Relaxed point defects in GeTaAs (P4/nmm)

Each is one defect in a periodic cell, named by the atoms that it adds and removes. Nearby atoms may have rearranged, and its site needn't be the most stable one. Unless it was free, the lattice is the bulk crystal's, which may come from another functional.

One interstitial H atom (As16Ge16HTa16), relaxed in LDA with the lattice free:
49
Lattice="-7.0846 -7.0706 -0.0039 -7.0846 7.0706 -0.0039 -0.0042 7.0706 -7.8211" pbc="T T T"
Ge -6.196 6.175 -7.824
Ge -6.196 9.73 -7.824
Ge -4.394 7.952 -7.696
Ta -9.708 0.882 -5.766
Ta -6.184 0.882 -5.814
Ta -13.27 4.42 -5.789
Ta -9.731 4.417 -5.792
Ta -6.185 4.414 -5.785
Ta -2.647 4.417 -5.788
Ta -9.729 7.952 -5.79
Ta -6.201 7.952 -5.781
As -7.955 -0.893 -4.781
As -11.499 2.65 -4.775
As -4.411 2.649 -4.781
As -7.955 2.656 -4.781
As -11.496 6.185 -4.785
As -7.96 6.181 -4.775
As -4.415 6.184 -4.771
As -7.96 9.723 -4.775
As -6.187 -2.658 -3.066
As -9.735 0.882 -3.06
As -6.28 0.882 -3.149
As -2.64 0.882 -3.067
As -9.73 4.414 -3.07
As -6.187 4.422 -3.066
As -2.645 4.42 -3.066
As -6.19 7.952 -3.064
Ta -7.964 -0.892 -2.052
Ta -11.501 2.651 -2.059
Ta -7.964 2.655 -2.052
Ta -0.873 2.652 -2.055
Ta -7.958 6.182 -2.059
Ta -4.417 6.183 -2.055
Ta -4.424 -0.884 -2.045
Ta -4.424 2.648 -2.045
H -5.084 0.882 -1.625
Ge -7.955 -6.189 -0.016
Ge -9.725 -4.42 -0.018
Ge -6.185 -4.422 -0.02
Ge -7.955 -2.655 -0.009
Ge -4.414 -2.66 -0.006
Ge -11.499 -2.647 -0.01
Ge -9.728 -0.886 -0.012
Ge -2.641 -0.887 -0.014
Ge -11.493 0.882 -0.021
Ge -7.955 0.882 -0.012
Ge -9.728 2.649 -0.012
Ge -7.955 4.419 -0.009
Ge -6.185 6.186 -0.02
